Relaxed point defects in In8SbAs7 (F-43m)

Each is one defect in a periodic cell, named by the atoms that it adds and removes. Nearby atoms may have rearranged, and its site needn't be the most stable one. Unless it was free, the lattice is the bulk crystal's, which may come from another functional.

Ru in place of one In atom (As28In31RuSb4, charge -1), loosely relaxed in r2SCAN+rVV10:
64
Lattice="0 12.2778 0 -12.2778 0 0 0 0 12.2778" pbc="T T T"
As -6.184 0.001 0.003
As -9.302 2.979 0.032
As -3.082 3.048 0.011
Sb -6.148 6.129 0.007
As 0 6.096 0.003
As -9.229 9.196 0.012
Sb -12.067 0.21 0.202
In -4.631 1.511 1.539
In -1.469 4.507 1.547
In -10.769 7.65 1.539
In -7.771 10.809 1.549
Ru -10.579 1.696 1.607
In -7.771 4.512 1.559
In -4.533 7.746 1.569
In -1.52 10.762 1.553
As -9.468 0.132 2.965
As -12.143 2.811 2.961
As -3.054 6.098 3.042
As -6.18 9.225 3.044
As -6.161 3.058 3.069
As -9.222 6.121 3.07
As -0.006 9.209 3.065
As -3.071 12.276 3.067
In -7.815 1.577 4.493
In -10.701 4.464 4.493
In -1.598 7.715 4.531
In -4.563 10.682 4.532
In -1.534 1.537 4.608
In -4.623 4.606 4.594
In -7.672 7.657 4.596
In -10.745 10.743 4.609
Sb -6.16 0.019 6.108
As -3.077 3.086 6.128
Sb -12.26 6.119 6.108
As -6.142 6.137 6.137
As -9.194 9.203 6.128
As -3.073 9.206 6.139
As -0.019 12.26 6.143
As -9.214 3.064 6.161
In -10.764 1.514 7.666
In -4.538 1.605 7.725
In -7.667 4.612 7.669
In -1.593 4.56 7.723
In -10.674 7.741 7.725
In -4.607 7.672 7.665
In -7.718 10.687 7.722
In -1.535 10.743 7.687
As -3.058 0.001 9.24
As -6.142 3.074 9.203
As -0.004 3.067 9.204
As -9.204 6.137 9.202
As -3.071 6.15 9.215
As -6.13 9.208 9.214
As 0 9.221 9.24
As -9.212 12.275 9.204
In -7.694 1.56 10.733
In -1.532 1.574 10.745
In -4.546 4.548 10.688
In -10.72 4.587 10.732
In -7.729 7.731 10.687
In -10.702 10.745 10.746
In -1.527 7.658 10.763
In -4.623 10.753 10.762
As -3.036 9.244 12.269

Ru in place of one In atom (As28In31RuSb4, charge +1), relaxed in r2SCAN+rVV10:
64
Lattice="0 12.2778 0 -12.2778 0 0 0 0 12.2778" pbc="T T T"
As -3.086 3.063 0.002
Sb -6.175 6.115 0.004
As -9.225 9.204 0.003
Sb -12.123 0.169 0.129
As -9.38 2.911 0.148
In -4.624 1.533 1.53
In -1.526 4.592 1.495
In -10.76 7.668 1.528
In -7.696 10.765 1.497
Ru -10.688 1.605 1.646
In -7.783 4.508 1.596
In -4.555 7.735 1.564
In -1.554 10.736 1.578
As -9.324 0.139 2.934
As -12.153 2.968 2.936
As -3.077 0.012 3.054
As -6.132 3.082 3.063
As -3.06 6.127 3.057
As -9.211 6.159 3.062
As -6.163 9.23 3.057
As -0.001 9.212 3.055
In -7.762 1.63 4.511
In -10.664 4.534 4.513
In -1.599 7.74 4.539
In -4.547 10.69 4.538
In -1.521 1.527 4.569
In -4.611 4.622 4.601
In -7.673 7.68 4.6
In -10.764 10.771 4.569
Sb -6.16 0.014 6.103
As -0.005 0.009 6.121
As -9.212 3.082 6.149
As -3.059 3.075 6.109
As -6.146 6.147 6.135
Sb 0.001 6.132 6.108
As -9.217 9.232 6.109
As -3.08 9.21 6.141
In -10.757 1.535 7.648
In -1.538 10.757 7.647
In -4.563 1.609 7.724
In -7.672 4.625 7.674
In -1.597 4.566 7.718
In -10.687 7.736 7.728
In -4.617 7.675 7.663
In -7.721 10.694 7.715
As -9.225 0.006 9.187
As -3.059 0 9.213
As -6.182 3.066 9.229
As -0.007 3.065 9.189
As -9.229 6.114 9.23
As -3.082 6.15 9.204
As -6.139 9.21 9.205
As -0.017 9.238 9.218
In -1.575 1.607 10.702
In -4.562 4.554 10.679
In -7.734 7.728 10.679
In -1.542 7.677 10.734
In -10.68 10.717 10.703
In -4.613 10.752 10.735
In -7.719 1.503 10.766
In -10.788 4.572 10.767
As -6.146 0.003 12.272
As -0.012 6.145 12.271
As -3.05 9.241 12.266

Ru in place of one In atom (As28In31RuSb4, charge -3), relaxed in r2SCAN+rVV10:
64
Lattice="0 12.2778 0 -12.2778 0 0 0 0 12.2778" pbc="T T T"
As -3.088 3.08 0.002
Sb -6.177 6.1 0.022
As -9.199 9.19 0.002
As -9.473 2.806 0.247
Sb -12.06 0.218 0.272
In -4.627 1.514 1.517
In -7.832 4.446 1.533
In -10.764 7.651 1.518
In -1.539 10.739 1.542
In -1.592 4.66 1.563
In -4.545 7.736 1.564
In -7.621 10.689 1.562
Ru -10.678 1.602 1.858
As -0.008 3.004 2.859
As -9.276 12.273 2.859
As -6.156 3.057 3.059
As -9.22 6.122 3.059
As -3.12 6.167 3.115
As -6.113 9.16 3.115
As -0.002 9.206 3.058
As -3.072 12.276 3.057
In -7.793 1.519 4.459
In -1.505 1.586 4.529
In -10.759 4.486 4.459
In -10.691 10.772 4.529
In -4.644 4.587 4.621
In -7.69 7.634 4.62
In -1.579 7.737 4.564
In -4.542 10.7 4.563
As -12.272 0.005 6.071
As -9.234 3.044 6.092
As -3.072 3.069 6.12
As -9.209 9.206 6.121
Sb -6.152 0.02 6.153
Sb -12.258 6.126 6.153
As -6.162 6.116 6.161
As -3.059 9.22 6.174
In -10.764 1.514 7.655
In -1.604 4.534 7.735
In -7.705 4.574 7.663
In -4.616 7.663 7.675
In -7.744 10.674 7.735
In -1.496 10.783 7.66
In -4.528 1.625 7.754
In -10.654 7.75 7.755
As -9.213 0.007 9.213
As -3.025 0.014 9.237
As -6.193 3.042 9.221
As -12.271 3.065 9.213
As -9.237 6.085 9.221
As -3.079 6.142 9.218
As -6.136 9.2 9.219
As -12.264 9.253 9.237
In -4.583 4.534 10.67
In -7.744 7.695 10.67
In -1.516 7.673 10.738
In -4.604 10.762 10.738
In -7.781 1.606 10.843
In -1.497 1.564 10.789
In -10.673 4.496 10.844
In -10.715 10.781 10.789
As -3.049 9.228 12.25
As -0.013 6.113 12.263
As -6.165 12.265 12.262

Ru in place of one In atom (As28In31RuSb4, charge -2, atomic moments summing to 0.7 μB), loosely relaxed in r2SCAN+rVV10:
64
Lattice="0 12.2778 0 -12.2778 0 0 0 0 12.2778" pbc="T T T"
As -3.091 3.067 0.013
Sb -6.16 6.123 0.013
As -0.016 6.096 0.005
As -9.216 9.193 0.012
As -6.185 12.269 0.002
As -9.349 2.933 0.079
Sb -12.068 0.225 0.209
In -4.637 1.512 1.53
In -10.771 7.648 1.53
In -1.52 10.766 1.548
In -7.794 4.492 1.55
In -1.527 4.565 1.577
In -4.539 7.753 1.564
In -7.727 10.769 1.576
Ru -10.618 1.691 1.662
As -9.406 0.093 2.906
As -12.22 2.885 2.921
As -3.072 0.004 3.064
As -6.163 3.059 3.068
As -9.229 6.118 3.07
As -3.087 6.143 3.072
As -6.152 9.202 3.07
As 0 9.216 3.062
In -7.815 1.547 4.473
In -10.741 4.465 4.476
In -1.59 7.734 4.544
In -4.554 10.689 4.544
In -1.536 1.572 4.585
In -4.635 4.609 4.601
In -7.678 7.649 4.602
In -10.707 10.762 4.573
Sb -6.155 0.025 6.122
As -9.228 3.055 6.129
As -3.086 3.092 6.132
Sb -12.258 6.13 6.124
As -6.152 6.133 6.148
As -9.193 9.205 6.127
As -0.01 12.274 6.106
As -3.065 9.219 6.157
In -10.767 1.514 7.662
In -4.539 1.617 7.734
In -7.689 4.599 7.66
In -1.597 4.559 7.727
In -4.609 7.672 7.67
In -10.668 7.753 7.735
In -7.724 10.686 7.726
In -1.516 10.769 7.68
As -9.213 0 9.208
As -3.052 0.013 9.237
As -6.162 3.069 9.204
As -0.004 3.07 9.207
As -9.218 6.125 9.204
As -3.075 6.152 9.221
As -12.272 9.237 9.241
As -6.131 9.207 9.219
In -4.563 4.545 10.683
In -7.737 7.72 10.682
In -7.716 1.578 10.766
In -1.53 1.579 10.762
In -10.707 4.566 10.767
In -1.52 7.666 10.758
In -10.707 10.759 10.768
In -4.618 10.762 10.757
As -3.037 9.248 12.262

Ru in place of one In atom (As28In31RuSb4, atomic moments summing to 0.7 μB), loosely relaxed in r2SCAN+rVV10:
64
Lattice="0 12.2778 0 -12.2778 0 0 0 0 12.2778" pbc="T T T"
As -6.168 0.005 0.001
As -3.086 3.057 0.014
Sb -6.156 6.128 0.01
As -0.005 6.119 0.001
As -9.228 9.198 0.015
As -9.341 2.945 0.094
Sb -12.109 0.177 0.164
In -4.63 1.521 1.54
In -1.498 4.552 1.528
In -10.767 7.656 1.54
In -7.737 10.79 1.526
Ru -10.648 1.643 1.631
In -7.777 4.513 1.568
In -4.544 7.744 1.574
In -1.541 10.747 1.57
As -9.4 0.125 2.965
As -12.166 2.887 2.968
As -3.079 0.001 3.066
As -6.151 3.072 3.066
As -9.217 6.135 3.068
As -3.059 6.113 3.057
As -6.177 9.228 3.057
As -0.007 9.209 3.065
In -7.789 1.603 4.504
In -10.684 4.494 4.506
In -1.598 7.727 4.543
In -4.559 10.684 4.542
In -1.537 1.526 4.599
In -4.62 4.61 4.601
In -7.677 7.665 4.601
In -10.76 10.753 4.596
Sb -6.159 0.02 6.111
As -3.072 3.08 6.126
Sb -12.265 6.125 6.112
As -6.144 6.142 6.139
As -9.208 9.216 6.124
As -3.078 9.206 6.145
As -0.016 12.27 6.139
As -9.215 3.069 6.159
In -10.762 1.521 7.664
In -4.55 1.606 7.732
In -7.67 4.617 7.673
In -1.592 4.564 7.721
In -10.68 7.738 7.733
In -4.613 7.672 7.671
In -7.721 10.693 7.72
In -1.538 10.746 7.674
As -9.215 0.004 9.201
As -3.058 0 9.234
As -6.16 3.072 9.22
As -0.003 3.07 9.201
As -9.214 6.126 9.22
As -3.074 6.149 9.213
As -6.136 9.211 9.212
As -0.008 9.229 9.236
In -1.554 1.597 10.726
In -4.553 4.553 10.688
In -7.73 7.731 10.687
In -10.687 10.731 10.728
In -7.709 1.545 10.755
In -10.743 4.577 10.757
In -1.534 7.667 10.755
In -4.62 10.754 10.755
As -3.046 9.241 12.273

Ru in place of one In atom (As28In31RuSb4, atomic moments summing to 0.8 μB), relaxed in HSE06:
64
Lattice="0 12.2778 0 -12.2778 0 0 0 0 12.2778" pbc="T T T"
As -6.163 0.006 0.001
As -3.083 3.057 0.01
Sb -6.157 6.129 0.012
As -0.002 6.123 0.002
As -9.228 9.202 0.01
As -3.046 9.241 0.002
As -9.333 2.954 0.069
Sb -12.106 0.18 0.176
In -4.627 1.525 1.539
In -1.493 4.547 1.523
In -10.761 7.659 1.54
In -7.741 10.795 1.523
Ru -10.643 1.646 1.626
In -7.776 4.511 1.558
In -4.55 7.739 1.573
In -1.536 10.75 1.569
As -9.408 0.116 2.972
As -12.174 2.879 2.974
As -3.079 -0.001 3.066
As -6.155 3.072 3.063
As -9.214 6.13 3.065
As -3.056 6.11 3.054
As -6.18 9.231 3.054
As -0.008 9.207 3.065
In -7.791 1.6 4.504
In -10.687 4.493 4.506
In -1.596 7.72 4.545
In -4.566 10.689 4.545
In -1.536 1.519 4.602
In -4.618 4.606 4.599
In -7.68 7.668 4.6
In -10.767 10.752 4.601
Sb -6.166 0.02 6.109
As -3.07 3.074 6.127
Sb -12.266 6.121 6.11
As -6.145 6.141 6.136
As -9.212 9.217 6.126
As -3.078 9.208 6.143
As -0.015 12.27 6.148
As -9.216 3.069 6.156
In -10.759 1.526 7.669
In -4.555 1.598 7.727
In -7.672 4.614 7.673
In -1.589 4.564 7.718
In -10.688 7.733 7.727
In -4.613 7.672 7.671
In -7.723 10.698 7.717
In -1.539 10.745 7.68
As -9.215 0.004 9.205
As -3.054 0.006 9.238
As -6.155 3.071 9.217
As -0.003 3.07 9.204
As -9.215 6.132 9.217
As -3.073 6.148 9.213
As -6.139 9.213 9.211
As -0.002 9.231 9.24
In -1.542 1.592 10.738
In -4.559 4.557 10.694
In -7.728 7.727 10.693
In -10.694 10.744 10.74
In -7.703 1.543 10.753
In -10.744 4.583 10.753
In -1.534 7.67 10.756
In -4.616 10.752 10.754

Ru in place of one In atom (As28In31RuSb4, charge -1), loosely relaxed in HSE06:
64
Lattice="0 12.2778 0 -12.2778 0 0 0 0 12.2778" pbc="T T T"
As -6.177 -0.001 0.005
As -3.076 3.048 0.011
Sb -6.148 6.13 0.007
As -0.002 6.103 0.005
As -9.23 9.202 0.011
As -3.035 9.245 0.002
Sb -12.054 0.225 0.222
In -4.629 1.517 1.539
In -7.771 4.509 1.546
In -1.457 4.497 1.548
In -10.763 7.651 1.539
In -7.782 10.821 1.549
Ru -10.56 1.716 1.594
In -4.539 7.74 1.569
In -1.509 10.772 1.551
As -9.488 0.13 2.967
As -12.146 2.791 2.964
As -3.049 6.093 3.038
As -6.186 9.23 3.039
As -6.168 3.058 3.068
As -9.221 6.112 3.069
As -0.006 9.207 3.065
As -3.073 12.273 3.065
In -7.823 1.567 4.489
In -10.712 4.456 4.489
In -1.593 7.707 4.534
In -4.571 10.686 4.534
In -1.534 1.53 4.609
In -4.621 4.602 4.593
In -7.676 7.659 4.593
In -10.75 10.743 4.611
Sb -6.165 0.021 6.107
As -3.076 3.081 6.13
Sb -12.258 6.114 6.107
As -6.143 6.136 6.135
As -9.198 9.202 6.13
As -3.072 9.206 6.135
As -0.02 12.26 6.149
As -9.216 3.062 6.153
In -10.762 1.517 7.669
In -4.542 1.597 7.721
In -7.671 4.607 7.668
In -1.588 4.56 7.719
In -10.683 7.737 7.722
In -4.607 7.672 7.667
In -7.719 10.692 7.719
In -1.536 10.742 7.691
As -3.053 0.006 9.245
As -6.138 3.072 9.202
As -0.006 3.064 9.207
As -9.206 6.141 9.201
As -3.07 6.147 9.215
As -12.273 9.226 9.245
As -6.133 9.209 9.215
As -9.215 12.274 9.207
In -7.686 1.551 10.729
In -4.549 4.549 10.696
In -10.729 4.595 10.727
In -7.73 7.729 10.695
In -1.517 1.565 10.762
In -1.528 7.664 10.763
In -10.713 10.761 10.762
In -4.616 10.752 10.762
As -9.288 2.994 12.269

Ru in place of one In atom (As28In31RuSb4, charge -3), relaxed in HSE06:
64
Lattice="0 12.2778 0 -12.2778 0 0 0 0 12.2778" pbc="T T T"
Sb -6.186 6.092 0.021
As -9.481 2.797 0.239
Sb -12.034 0.245 0.28
In -4.625 1.517 1.52
In -7.841 4.437 1.526
In -10.761 7.653 1.52
In -1.518 10.76 1.531
In -1.597 4.66 1.556
In -4.552 7.728 1.556
In -7.62 10.684 1.555
Ru -10.668 1.611 1.881
As -9.264 12.264 2.85
As -0.015 3.016 2.85
As -6.162 3.058 3.057
As -9.22 6.116 3.057
As -3.121 6.169 3.11
As -6.11 9.159 3.11
As -0.003 9.21 3.053
As -3.068 12.275 3.052
In -7.794 1.513 4.457
In -1.499 1.586 4.523
In -10.765 4.484 4.457
In -10.692 10.779 4.523
In -4.642 4.586 4.618
In -7.692 7.637 4.618
In -1.572 7.732 4.563
In -4.547 10.707 4.563
As -12.272 0.006 6.075
As -9.234 3.044 6.089
As -3.069 3.066 6.12
As -9.211 9.209 6.121
Sb -6.158 0.019 6.152
Sb -12.259 6.121 6.151
As -6.162 6.117 6.158
As -3.058 9.221 6.168
In -10.762 1.516 7.658
In -1.6 4.532 7.735
In -7.705 4.574 7.665
In -4.614 7.664 7.673
In -7.746 10.678 7.735
In -1.497 10.781 7.666
In -4.534 1.62 7.75
In -10.659 7.744 7.75
As -9.218 0.007 9.22
As -3.03 0.016 9.24
As -6.193 3.041 9.225
As -12.272 3.06 9.22
As -9.237 6.085 9.225
As -3.078 6.14 9.219
As -12.262 9.249 9.24
As -6.138 9.2 9.219
In -4.586 4.536 10.675
In -7.743 7.692 10.675
In -1.521 7.675 10.744
In -4.603 10.757 10.744
In -1.488 1.55 10.8
In -7.781 1.601 10.847
In -10.677 4.496 10.848
In -10.728 10.791 10.799
As -3.086 3.074 12.274
As -0.013 6.117 12.266
As -9.205 9.193 12.274
As -3.045 9.233 12.262
As -6.16 12.266 12.266

Ru in place of one In atom (As28In31RuSb4, charge -2, atomic moments summing to 0.8 μB), relaxed in HSE06:
64
Lattice="0 12.2778 0 -12.2778 0 0 0 0 12.2778" pbc="T T T"
As -3.087 3.066 0.008
Sb -6.161 6.126 0.01
As -0.016 6.106 0.005
As -9.22 9.199 0.008
As -6.179 12.269 0.004
As -9.339 2.945 0.053
Sb -12.056 0.233 0.224
In -4.633 1.518 1.53
In -7.792 4.493 1.539
In -10.765 7.652 1.531
In -1.51 10.776 1.544
In -1.523 4.563 1.575
In -4.544 7.746 1.562
In -7.728 10.768 1.574
Ru -10.603 1.7 1.656
As -9.405 0.077 2.904
As -12.226 2.884 2.916
As -3.071 0.004 3.063
As -6.171 3.058 3.068
As -9.228 6.112 3.069
As -3.086 6.139 3.069
As -6.152 9.201 3.068
As -0.001 9.217 3.061
In -7.821 1.533 4.471
In -10.752 4.463 4.474
In -1.585 7.728 4.545
In -4.561 10.696 4.546
In -1.531 1.572 4.584
In -4.634 4.604 4.601
In -7.683 7.651 4.602
In -10.709 10.763 4.575
Sb -6.16 0.024 6.122
As -9.228 3.056 6.122
As -3.085 3.088 6.137
Sb -12.259 6.128 6.124
As -6.153 6.133 6.147
As -9.199 9.203 6.133
As -0.01 12.274 6.113
As -3.066 9.218 6.151
In -10.764 1.518 7.663
In -4.544 1.609 7.732
In -7.692 4.596 7.661
In -1.592 4.561 7.725
In -10.677 7.746 7.733
In -4.61 7.673 7.671
In -7.725 10.691 7.724
In -1.519 10.766 7.682
As -9.216 0.001 9.212
As -3.049 0.016 9.241
As -6.16 3.068 9.204
As -0.005 3.066 9.21
As -9.22 6.127 9.205
As -3.075 6.15 9.22
As -12.27 9.239 9.243
As -6.134 9.209 9.219
In -4.567 4.547 10.689
In -7.738 7.719 10.688
In -7.712 1.572 10.764
In -1.516 1.567 10.775
In -10.714 4.57 10.766
In -1.523 7.671 10.758
In -10.719 10.771 10.778
In -4.613 10.76 10.758
As -3.037 9.247 12.271

V in place of one In atom (As28In31Sb4V, charge +2), relaxed in r2SCAN+rVV10:
64
Lattice="0 12.2778 0 -12.2778 0 0 0 0 12.2778" pbc="T T T"
As -3.087 3.052 0.015
Sb -6.162 6.117 0.001
As -0.004 6.145 0.003
As -9.226 9.193 0.015
As -6.134 12.274 0.003
Sb -12.09 0.188 0.142
As -9.392 2.889 0.128
In -4.619 1.52 1.543
In -1.54 4.609 1.491
In -10.758 7.662 1.542
In -7.669 10.738 1.492
In -7.755 4.526 1.609
In -4.537 7.742 1.578
In -1.548 10.732 1.591
V -10.645 1.634 1.689
As -9.326 0.072 2.947
As -12.207 2.953 2.948
As -3.076 0.005 3.065
As -6.134 3.066 3.064
As -9.214 6.146 3.065
As -3.062 6.121 3.064
As -12.275 9.203 3.063
As -6.158 9.216 3.065
In -7.758 1.616 4.518
In -10.665 4.523 4.519
In -1.601 7.735 4.549
In -4.545 10.678 4.549
In -1.539 1.502 4.612
In -4.613 4.615 4.605
In -7.665 7.667 4.606
In -10.776 10.739 4.61
Sb -6.163 0.003 6.106
As -9.22 3.06 6.146
As -3.063 3.072 6.123
As -6.14 6.139 6.138
Sb 0.001 6.118 6.108
As -9.206 9.218 6.123
As -0.004 12.274 6.146
As -3.079 9.201 6.15
In -10.753 1.526 7.659
In -4.553 1.59 7.723
In -7.668 4.609 7.656
In -1.592 4.56 7.725
In -10.687 7.727 7.724
In -4.612 7.665 7.669
In -7.718 10.688 7.726
In -1.539 10.739 7.661
As -9.221 0.009 9.2
As -12.271 3.057 9.2
As -6.168 3.065 9.222
As -9.213 6.11 9.221
As -3.069 6.149 9.208
As -6.129 9.21 9.207
As -0.007 9.228 9.223
As -3.051 12.271 9.223
In -7.67 1.491 10.747
In -1.581 1.612 10.697
In -10.789 4.609 10.745
In -4.547 4.553 10.67
In -7.725 7.732 10.669
In -1.533 7.674 10.738
In -10.665 10.698 10.697
In -4.605 10.745 10.738
As -3.038 9.241 12.269

V in place of one In atom (As28In31Sb4V, atomic moments summing to 1.8 μB), loosely relaxed in r2SCAN+rVV10:
64
Lattice="0 12.2778 0 -12.2778 0 0 0 0 12.2778" pbc="T T T"
As -3.08 3.058 0.005
Sb -6.152 6.127 0.009
As -9.219 9.199 0.005
Sb -12.156 0.122 0.082
As -9.324 2.956 0.081
In -4.617 1.525 1.537
In -1.523 4.589 1.519
In -10.756 7.664 1.537
In -1.549 10.733 1.55
In -7.69 10.755 1.519
In -7.769 4.513 1.561
In -4.547 7.732 1.584
V -10.668 1.612 1.676
As -9.277 0.052 2.998
As -12.227 3.002 2.999
As -3.065 0.003 3.06
As -6.143 3.072 3.062
As -9.209 6.138 3.063
As -3.064 6.123 3.065
As -6.155 9.215 3.065
As -0.001 9.214 3.06
In -7.752 1.589 4.522
In -10.69 4.526 4.523
In -1.59 7.733 4.541
In -4.544 10.688 4.541
In -1.527 1.537 4.593
In -4.617 4.605 4.598
In -7.675 7.664 4.599
In -10.742 10.751 4.592
Sb -6.142 0.009 6.121
As -0.001 -0.001 6.131
As -9.212 3.066 6.143
As -3.072 3.07 6.128
Sb -12.27 6.135 6.121
As -6.142 6.138 6.137
As -9.21 9.208 6.128
As -3.075 9.203 6.144
In -10.751 1.528 7.666
In -4.552 1.592 7.736
In -7.672 4.607 7.666
In -1.587 4.557 7.717
In -10.687 7.726 7.736
In -4.611 7.667 7.67
In -7.722 10.693 7.717
In -1.53 10.748 7.659
As -9.211 0 9.202
As -6.164 3.064 9.223
As -0.001 3.068 9.201
As -9.215 6.115 9.222
As -3.072 6.141 9.208
As -6.137 9.207 9.207
As -0.009 9.22 9.219
As -3.057 12.27 9.219
In -1.567 1.584 10.708
In -4.555 4.549 10.688
In -7.729 7.723 10.686
In -1.533 7.668 10.745
In -10.694 10.711 10.708
In -4.61 10.745 10.744
In -7.703 1.53 10.768
In -10.75 4.577 10.767
As -0.003 6.135 12.276
As -3.056 9.223 12.271
As -6.145 12.275 12.275

V in place of one In atom (As28In31Sb4V, charge -2, atomic moments summing to 1.8 μB), loosely relaxed in r2SCAN+rVV10:
64
Lattice="0 12.2778 0 -12.2778 0 0 0 0 12.2778" pbc="T T T"
As -9.266 3.013 -0.001
As -3.078 3.054 0.007
Sb -6.152 6.127 0.013
As -0.007 6.117 0
As -9.225 9.2 0.006
As -6.162 12.272 0.001
Sb -12.13 0.147 0.134
In -4.628 1.514 1.538
In -10.765 7.651 1.537
In -1.544 10.736 1.545
V -10.583 1.695 1.637
In -7.772 4.507 1.57
In -1.505 4.558 1.551
In -4.532 7.747 1.57
In -7.721 10.774 1.551
As -9.338 0.061 2.997
As -12.218 2.941 2.997
As -3.056 0.008 3.055
As -6.15 3.062 3.065
As -9.217 6.129 3.064
As -3.069 6.122 3.06
As -12.271 9.222 3.054
As -6.157 9.211 3.06
In -7.774 1.562 4.511
In -10.716 4.505 4.511
In -1.581 7.733 4.53
In -4.545 10.699 4.53
In -1.534 1.545 4.607
In -4.629 4.601 4.602
In -7.678 7.651 4.602
In -10.735 10.745 4.606
Sb -6.148 0.006 6.135
As -9.22 3.058 6.144
As -3.075 3.088 6.126
Sb -12.273 6.131 6.135
As -6.144 6.135 6.136
As -9.192 9.204 6.125
As -3.072 9.207 6.138
As -0.005 12.274 6.129
In -10.763 1.515 7.675
In -4.535 1.608 7.727
In -1.604 4.545 7.736
In -7.676 4.603 7.662
In -10.671 7.744 7.726
In -4.615 7.664 7.665
In -7.734 10.676 7.735
In -1.528 10.751 7.669
As -6.153 3.066 9.211
As -0.006 3.064 9.203
As -9.214 6.125 9.21
As -3.074 6.15 9.207
As -6.13 9.206 9.206
As -0.007 9.213 9.223
As -9.214 12.274 9.203
As -3.066 12.272 9.224
In -7.692 1.531 10.748
In -1.547 1.557 10.729
In -4.548 4.548 10.685
In -10.749 4.586 10.747
In -7.731 7.73 10.683
In -10.721 10.731 10.728
In -1.537 7.655 10.756
In -4.624 10.742 10.755
As -3.046 9.233 12.258

V in place of one In atom (As28In31Sb4V, charge -1, atomic moments summing to 2.5 μB), loosely relaxed in r2SCAN+rVV10:
64
Lattice="0 12.2778 0 -12.2778 0 0 0 0 12.2778" pbc="T T T"
As -9.275 3.004 0.012
As -3.073 3.058 0.006
Sb -6.146 6.132 0.005
As -0.007 6.118 0.002
As -9.222 9.206 0.005
As -6.161 12.272 0.001
Sb -12.129 0.148 0.126
In -4.62 1.522 1.533
In -10.758 7.661 1.533
In -1.537 10.743 1.534
In -7.717 10.772 1.549
In -7.762 4.518 1.556
In -1.507 4.562 1.551
In -4.542 7.738 1.58
V -10.593 1.685 1.652
As -9.329 0.051 3.001
As -12.227 2.95 3.002
As -3.061 0.003 3.059
As -6.153 3.061 3.067
As -9.218 6.127 3.066
As -3.068 6.121 3.061
As -6.158 9.212 3.061
As 0 9.218 3.059
In -7.776 1.562 4.512
In -10.717 4.503 4.511
In -1.586 7.729 4.535
In -4.549 10.693 4.534
In -1.534 1.551 4.602
In -4.622 4.603 4.599
In -7.676 7.658 4.598
In -10.729 10.745 4.601
Sb -6.146 0.011 6.126
As -9.217 3.062 6.14
As -3.084 3.076 6.136
Sb -12.267 6.134 6.127
As -6.146 6.134 6.139
As -9.203 9.195 6.135
As -3.071 9.207 6.138
As -0.006 12.273 6.128
In -10.755 1.523 7.666
In -4.546 1.595 7.736
In -7.678 4.6 7.664
In -1.591 4.552 7.721
In -10.683 7.733 7.736
In -4.61 7.669 7.664
In -7.727 10.686 7.721
In -1.529 10.751 7.667
As -6.154 3.068 9.21
As -0.008 3.061 9.206
As -9.211 6.124 9.21
As -3.074 6.142 9.209
As -6.137 9.204 9.21
As -0.009 9.218 9.223
As -9.217 12.271 9.206
As -3.061 12.271 9.224
In -7.69 1.538 10.744
In -1.551 1.556 10.731
In -4.55 4.544 10.689
In -10.741 4.589 10.745
In -7.736 7.727 10.689
In -1.532 7.662 10.75
In -10.722 10.728 10.729
In -4.616 10.746 10.75
As -3.055 9.224 12.267

V in place of one In atom (As28In31Sb4V, charge +1, atomic moments summing to 1.1 μB), loosely relaxed in r2SCAN+rVV10:
64
Lattice="0 12.2778 0 -12.2778 0 0 0 0 12.2778" pbc="T T T"
As -3.083 3.054 0.012
Sb -6.165 6.114 0.005
As -0.006 6.14 0
As -9.223 9.198 0.011
As -6.138 12.274 0
Sb -12.117 0.158 0.084
As -9.366 2.92 0.073
In -4.616 1.521 1.541
In -1.525 4.591 1.507
In -10.757 7.663 1.539
In -7.686 10.753 1.506
In -7.769 4.512 1.59
In -4.534 7.746 1.583
In -1.537 10.744 1.567
V -10.644 1.63 1.678
As -9.308 0.06 2.99
As -12.211 2.975 2.988
As -6.143 3.062 3.064
As -9.217 6.138 3.065
As -3.063 6.116 3.062
As -6.163 9.216 3.063
As -0.004 9.205 3.06
As -3.073 12.276 3.063
In -7.759 1.592 4.525
In -10.686 4.523 4.527
In -1.598 7.732 4.545
In -4.546 10.68 4.546
In -1.536 1.523 4.596
In -4.618 4.607 4.599
In -7.672 7.661 4.601
In -10.76 10.739 4.599
Sb -6.149 0.006 6.12
As -0.004 -0.001 6.133
As -9.216 3.063 6.146
As -3.067 3.072 6.125
Sb -12.273 6.132 6.122
As -6.14 6.138 6.137
As -9.206 9.212 6.126
As -3.078 9.201 6.147
In -10.752 1.527 7.663
In -4.548 1.594 7.733
In -7.669 4.61 7.664
In -1.592 4.561 7.721
In -10.685 7.732 7.733
In -4.612 7.666 7.67
In -7.717 10.688 7.722
In -1.533 10.745 7.658
As -9.216 0.001 9.2
As -6.164 3.067 9.224
As -0.003 3.061 9.199
As -9.212 6.116 9.222
As -3.072 6.147 9.21
As -6.131 9.207 9.21
As -0.006 9.228 9.22
As -3.051 12.273 9.22
In -1.572 1.594 10.71
In -4.544 4.55 10.685
In -10.773 4.597 10.75
In -7.728 7.734 10.685
In -1.529 7.673 10.738
In -10.684 10.707 10.708
In -4.606 10.75 10.738
In -7.683 1.509 10.753
As -3.041 9.237 12.266
